Relaxed surfaces of Pt4Ni7Te (I4/mmm)

Miller indices refer to the conventional cell with roughly a = 3.8 Å, c = 48.7 Å. A slab's termination, or an adsorbate's site, needn't be the most stable one. Unless it was free, the lattice is the bulk crystal's, which may come from another functional.

A (001) slab (14 Ni, 8 Pt and 2 Te atoms, net moment 13.5 μB), relaxed in r2SCAN:
24
Lattice="3.7674 0 0 0 3.7674 0 0 0 35.3777" pbc="T T F"
Te 0 0 7.127
Ni 1.884 0 8.764
Ni 0 1.884 8.764
Ni 0 0 10.509
Pt 1.884 1.884 10.511
Ni 1.884 0 12.218
Ni 0 1.884 12.218
Pt 0 0 14.039
Pt 1.884 1.884 14.037
Ni 1.884 0 15.867
Ni 0 1.884 15.867
Pt 0 0 17.689
Pt 1.884 1.884 17.689
Ni 1.884 0 19.511
Ni 0 1.884 19.511
Pt 0 0 21.339
Pt 1.884 1.884 21.341
Ni 1.884 0 23.159
Ni 0 1.884 23.159
Ni 0 0 24.869
Pt 1.884 1.884 24.866
Ni 1.884 0 26.614
Ni 0 1.884 26.614
Te 0 0 28.251

A (001) slab with H added as an adsorbate (1 H, 28 Ni, 16 Pt and 4 Te atoms, net moment 25.4 μB), relaxed in r2SCAN with the first 38 atoms held:
49
Lattice="3.7674 3.7674 0 -3.7674 3.7674 0 0 0 35.3777" pbc="T T F"
Te 0 0 5.877
Te 0 3.767 5.877
Ni 0 1.884 7.514
Ni -1.884 3.767 7.514
Ni 1.884 3.767 7.514
Ni 0 5.651 7.514
Ni 0 0 9.259
Pt -1.884 1.884 9.261
Pt 1.884 1.884 9.261
Ni 0 3.767 9.259
Ni 0 1.884 10.968
Ni -1.884 3.767 10.968
Ni 1.884 3.767 10.968
Ni 0 5.651 10.968
Pt 0 0 12.789
Pt -1.884 1.884 12.787
Pt 1.884 1.884 12.787
Pt 0 3.767 12.789
Ni 0 1.884 14.616
Ni -1.884 3.767 14.616
Ni 1.884 3.767 14.616
Ni 0 5.651 14.616
Pt 0 0 16.439
Pt -1.884 1.884 16.439
Pt 1.884 1.884 16.439
Pt 0 3.767 16.439
Ni 0 1.884 18.261
Ni -1.884 3.767 18.261
Ni 1.884 3.767 18.261
Ni 0 5.651 18.261
Pt 0 0 20.089
Pt -1.884 1.884 20.091
Pt 1.884 1.884 20.091
Pt 0 3.767 20.089
Ni 0 1.884 21.909
Ni -1.884 3.767 21.909
Ni 1.884 3.767 21.909
Ni 0 5.651 21.909
Ni 0 0 23.631
Pt -1.884 1.884 23.586
Pt 1.884 1.884 23.636
Ni 0 3.767 23.623
H -1.858 1.858 25.41
Ni -0.005 1.883 25.408
Ni -1.881 3.763 25.404
Ni 1.885 3.773 25.408
Ni 0.005 5.648 25.404
Te -3.763 3.763 27.036
Te 0.001 3.766 27.04

A (001) slab with CO added as an adsorbate (1 C, 28 Ni, 1 O, 16 Pt and 4 Te atoms, net moment 27.2 μB), relaxed in r2SCAN with the first 38 atoms held:
50
Lattice="3.7674 3.7674 0 -3.7674 3.7674 0 0 0 35.3777" pbc="T T F"
Te 0 0 5.877
Te 0 3.767 5.877
Ni 0 1.884 7.514
Ni -1.884 3.767 7.514
Ni 1.884 3.767 7.514
Ni 0 5.651 7.514
Ni 0 0 9.259
Pt -1.884 1.884 9.261
Pt 1.884 1.884 9.261
Ni 0 3.767 9.259
Ni 0 1.884 10.968
Ni -1.884 3.767 10.968
Ni 1.884 3.767 10.968
Ni 0 5.651 10.968
Pt 0 0 12.789
Pt -1.884 1.884 12.787
Pt 1.884 1.884 12.787
Pt 0 3.767 12.789
Ni 0 1.884 14.616
Ni -1.884 3.767 14.616
Ni 1.884 3.767 14.616
Ni 0 5.651 14.616
Pt 0 0 16.439
Pt -1.884 1.884 16.439
Pt 1.884 1.884 16.439
Pt 0 3.767 16.439
Ni 0 1.884 18.261
Ni -1.884 3.767 18.261
Ni 1.884 3.767 18.261
Ni 0 5.651 18.261
Pt 0 0 20.089
Pt -1.884 1.884 20.091
Pt 1.884 1.884 20.091
Pt 0 3.767 20.089
Ni 0 1.884 21.909
Ni -1.884 3.767 21.909
Ni 1.884 3.767 21.909
Ni 0 5.651 21.909
Ni 0 0 23.625
Pt -1.884 1.884 23.623
Pt 1.884 1.884 23.616
Ni 0 3.767 23.625
Ni 0.001 1.884 25.366
Ni -1.884 3.768 25.365
Ni 1.884 3.767 25.367
Ni -0.001 5.652 25.366
Te 0.001 0.001 27.001
Te -0.001 3.768 27.001
C -1.884 2.235 29.952
O -1.884 2.965 30.811
